Relaxed structures: I-42d AgInS2(110) on Fm-3m NaF(100)

2 cells of AgInS2(110) on 9 of NaF(100), with [1-11] along [01-3]; the film is strained by +2.9% and −3.2% in the plane and −0.1% along its normal. The learned potential PET-MAD placed the film on the substrate, for up to three pairs of terminations. DFT then relaxed up to 6 Å on each side of the interface, with the rest of the substrate held and the rest of the film rigid, and the same atoms of each slab alone.

The interface (22 Ag, 72 F, 22 In, 72 Na and 44 S atoms), relaxed in r2SCAN+rVV10:
232
Lattice="3.2144 6.4288 0 -12.8575 3.2144 0 0 0 53.76" pbc="T T F"
Na -4.821 1.605 6.823
Na -1.607 1.605 6.823
F -9.641 3.213 6.787
F -6.427 3.213 6.787
F -3.212 3.213 6.787
F 0.002 3.213 6.787
Na -11.25 4.819 6.823
Na -8.035 4.819 6.823
Na -4.821 4.819 6.823
Na -1.607 4.819 6.823
Na 1.608 4.819 6.823
F -9.641 6.427 6.787
F -6.427 6.427 6.787
F -3.212 6.427 6.787
F 0.002 6.427 6.787
Na -8.035 8.033 6.823
Na -4.821 8.033 6.823
F -9.641 9.641 6.787
F -4.814 1.611 9.103
F -1.6 1.611 9.103
Na -12.852 3.217 9.097
Na -9.637 3.217 9.097
Na -6.423 3.217 9.097
Na -3.209 3.217 9.097
Na 0.006 3.217 9.097
F -11.243 4.825 9.103
F -8.028 4.825 9.103
F -4.814 4.825 9.103
F -1.6 4.825 9.103
F 1.615 4.825 9.103
Na -9.637 6.432 9.097
Na -6.423 6.432 9.097
Na -3.209 6.432 9.097
Na 0.006 6.432 9.097
F -8.028 8.04 9.103
F -4.814 8.04 9.103
F 0 0 11.391
Na -4.822 1.607 11.391
Na -1.607 1.607 11.391
F -9.643 3.214 11.391
F -6.429 3.214 11.391
F -3.214 3.214 11.391
F 0 3.214 11.391
Na -11.25 4.822 11.391
Na -8.036 4.822 11.391
Na -4.822 4.822 11.391
Na -1.607 4.822 11.391
Na 1.607 4.822 11.391
F -9.643 6.429 11.391
F -6.429 6.429 11.391
F -3.214 6.429 11.391
F 0 6.429 11.391
Na -8.036 8.036 11.391
Na -4.822 8.036 11.391
Na 0 0 13.664
F -4.822 1.607 13.664
F -1.607 1.607 13.664
Na -9.643 3.214 13.664
Na -6.429 3.214 13.664
Na -3.214 3.214 13.664
Na 0 3.214 13.664
F -11.25 4.822 13.664
F -8.036 4.822 13.664
F -4.822 4.822 13.664
F -1.607 4.822 13.664
F 1.607 4.822 13.664
Na -9.643 6.429 13.664
Na -6.429 6.429 13.664
Na -3.214 6.429 13.664
Na 0 6.429 13.664
F -8.036 8.036 13.664
F -4.822 8.036 13.664
F 0 0 15.937
Na -4.822 1.607 15.937
Na -1.607 1.607 15.937
F -9.643 3.214 15.937
F -6.429 3.214 15.937
F -3.214 3.214 15.937
F 0 3.214 15.937
Na -11.25 4.822 15.937
Na -8.036 4.822 15.937
Na -4.822 4.822 15.937
Na -1.607 4.822 15.937
Na 1.607 4.822 15.937
F -9.643 6.429 15.937
F -6.429 6.429 15.937
F -3.214 6.429 15.937
F 0 6.429 15.937
Na -8.036 8.036 15.937
Na -4.822 8.036 15.937
F -4.83 1.612 18.245
F -1.607 1.611 18.215
Na -9.645 3.216 18.22
Na -6.416 3.217 18.242
Na -3.212 3.211 18.241
Na -0.002 3.218 18.205
F -11.242 4.813 18.197
F -8.024 4.814 18.236
F -1.616 4.835 18.213
F 1.61 4.824 18.209
Na -9.644 6.431 18.219
Na -6.432 6.425 18.237
Na -3.207 6.43 18.239
Na 0.006 6.436 18.234
Na 3.21 6.427 18.226
F -8.024 8.03 18.224
F -4.816 8.035 18.206
F -4.822 4.83 18.25
F 0.001 3.222 20.438
Na -4.818 8.03 20.423
Na -1.595 1.613 20.528
F -9.616 3.17 20.523
F -3.216 3.228 20.526
Na -11.257 4.818 20.457
Na -8.031 4.825 20.528
Na -1.599 4.844 20.487
Na 1.61 4.826 20.511
F -9.636 6.411 20.48
F 0.012 6.452 20.512
Na -8.053 8.019 20.521
F -9.635 9.635 20.5
Na -4.8 1.611 20.577
F -6.45 3.188 20.591
Na -4.809 4.824 20.558
F -6.395 6.447 20.583
F -3.237 6.477 20.588
Na 0.018 3.22 22.7
F -1.509 4.828 22.677
F -11.3 4.859 22.655
F -1.585 1.634 22.805
Na -9.782 3.269 22.793
F -8.082 4.737 22.76
F 1.636 4.802 22.761
F -4.793 4.897 22.799
Na -9.668 6.398 22.8
F -8.02 7.967 22.761
F -4.834 1.643 22.867
Na -3.164 3.248 22.857
Na -6.352 3.29 22.922
Na 0.058 6.446 22.871
Na -9.638 9.639 22.859
Na -6.505 6.339 22.96
Na -3.099 6.369 22.975
F -4.901 8.068 23.858
S -10.656 3.463 25.476
S -2.671 4.846 25.469
In -8.509 2.433 25.817
S -6.671 4.088 25.754
S 1.311 5.736 25.848
Ag -4.334 3.374 26.418
In -0.577 4.315 26.446
Ag -9.045 8.337 26.379
Ag -2.826 5.95 27.705
S -5.076 7.226 27.681
Ag -10.712 4.295 27.799
In -6.855 5.486 27.764
In -1.998 0.731 27.858
S -0.167 2.39 27.877
S -9.146 6.407 27.921
S -4.34 1.508 28.017
Ag -8.331 2.161 29.826
S -6.707 4.118 29.848
Ag -0.339 3.891 29.942
S 1.387 5.718 29.884
In -4.508 3.029 29.976
S -10.723 3.146 30.013
S -2.749 4.787 29.976
In -9.269 7.826 29.951
Ag -1.989 0.623 32.022
S -4.346 1.599 31.97
In -10.888 4.636 31.98
Ag -6.81 5.445 32.022
In -2.852 6.243 31.98
S -9.168 6.42 31.97
S -0.261 2.461 32.054
S -5.083 7.283 32.054
S -10.709 3.266 34.033
S -2.673 4.873 34.033
In -8.479 2.223 34.108
Ag -4.4 3.034 34.069
In -0.443 3.831 34.108
S -6.758 4.009 34.12
S 1.278 5.616 34.12
Ag -9.222 7.856 34.069
In -2.048 0.618 36.13
S -0.328 2.402 36.12
In -6.87 5.439 36.13
S -5.15 7.224 36.12
S -4.279 1.658 36.204
Ag -10.828 4.641 36.172
Ag -2.792 6.248 36.172
S -9.101 6.479 36.204
Ag -8.418 2.231 38.219
Ag -0.382 3.838 38.219
S -6.691 4.07 38.183
S 1.345 5.677 38.183
In -4.461 3.027 38.258
S -10.776 3.205 38.27
S -2.74 4.812 38.27
In -9.282 7.848 38.258
Ag -1.989 0.623 40.322
S -4.346 1.599 40.27
In -10.888 4.636 40.281
Ag -6.81 5.445 40.322
In -2.852 6.243 40.281
S -9.168 6.42 40.27
S -0.261 2.461 40.354
S -5.083 7.283 40.354
Ag -4.37 3.076 42.34
Ag -9.191 7.898 42.34
In -8.454 2.23 42.397
S -10.682 3.304 42.38
In -0.419 3.837 42.397
S -6.757 4.024 42.415
S -2.647 4.911 42.38
S 1.279 5.631 42.415
S -0.288 2.311 44.337
S -5.109 7.133 44.337
In -2.159 0.673 44.407
In -6.981 5.495 44.407
S -4.432 1.607 44.462
S -9.254 6.429 44.462
Ag -10.868 4.333 44.77
Ag -2.832 5.94 44.77
Ag -8.573 2.624 45.92
Ag -0.537 4.231 45.92
In -4.393 3.523 45.987
In -9.215 8.344 45.987
S -6.687 4.189 46.471
S 1.349 5.796 46.471
S -10.722 3.188 46.99
S -2.686 4.795 46.99

The strained slab of I-42d AgInS2(110) alone (22 Ag, 22 In and 44 S atoms), relaxed in r2SCAN+rVV10:
88
Lattice="3.2144 6.4288 0 -12.8575 3.2144 0 0 0 35.84" pbc="T T F"
S -10.652 3.27 7.089
S -2.616 4.878 7.089
S -6.681 4.084 7.614
S 1.355 5.691 7.614
In -8.607 2.694 8.127
In -0.571 4.3 8.127
Ag -4.229 3.431 8.167
Ag -9.05 8.252 8.167
Ag -10.788 4.304 9.38
Ag -2.752 5.912 9.381
In -1.991 0.711 9.585
S -0.182 2.394 9.619
In -6.812 5.533 9.585
S -5.004 7.216 9.619
S -4.32 1.529 9.749
S -9.141 6.35 9.749
S -6.67 4.119 11.641
S 1.366 5.726 11.641
Ag -8.381 2.274 11.692
In -4.473 3.02 11.725
S -10.776 3.198 11.714
Ag -0.346 3.881 11.692
S -2.74 4.805 11.714
In -9.294 7.841 11.725
S -4.349 1.599 13.732
In -10.891 4.636 13.742
In -2.855 6.243 13.742
S -9.171 6.421 13.732
Ag -1.992 0.624 13.784
S -0.264 2.462 13.815
Ag -6.813 5.445 13.784
S -5.086 7.284 13.815
Ag -4.403 3.035 15.83
S -10.712 3.266 15.795
S -2.676 4.874 15.795
Ag -9.225 7.856 15.83
In -8.482 2.224 15.869
In -0.446 3.831 15.869
S -6.761 4.009 15.881
S 1.275 5.616 15.881
In -2.051 0.618 17.892
S -0.331 2.403 17.882
Ag -10.831 4.642 17.934
In -6.873 5.439 17.892
Ag -2.795 6.249 17.934
S -5.153 7.224 17.882
S -4.282 1.658 17.965
S -9.104 6.48 17.965
S -6.694 4.07 19.945
S 1.342 5.677 19.945
Ag -8.421 2.231 19.98
In -4.464 3.027 20.019
S -10.779 3.206 20.031
Ag -0.385 3.838 19.98
S -2.743 4.813 20.031
In -9.285 7.849 20.019
S -4.349 1.599 22.032
In -10.891 4.636 22.042
In -2.855 6.243 22.042
S -9.171 6.421 22.032
Ag -1.992 0.624 22.084
S -0.264 2.462 22.116
Ag -6.813 5.445 22.084
S -5.086 7.284 22.116
Ag -4.373 3.077 24.102
S -10.685 3.304 24.141
S -2.65 4.911 24.141
Ag -9.194 7.899 24.102
In -8.457 2.23 24.158
In -0.422 3.837 24.158
S -6.76 4.024 24.176
S 1.276 5.631 24.176
S -0.291 2.312 26.099
S -5.112 7.133 26.099
In -2.162 0.674 26.169
S -4.435 1.608 26.223
In -6.984 5.495 26.169
S -9.257 6.429 26.223
Ag -10.871 4.333 26.532
Ag -2.835 5.941 26.532
Ag -8.576 2.624 27.682
In -4.396 3.523 27.748
Ag -0.54 4.232 27.682
In -9.218 8.345 27.748
S -6.69 4.189 28.232
S 1.346 5.797 28.232
S -10.725 3.188 28.751
S -2.689 4.795 28.751
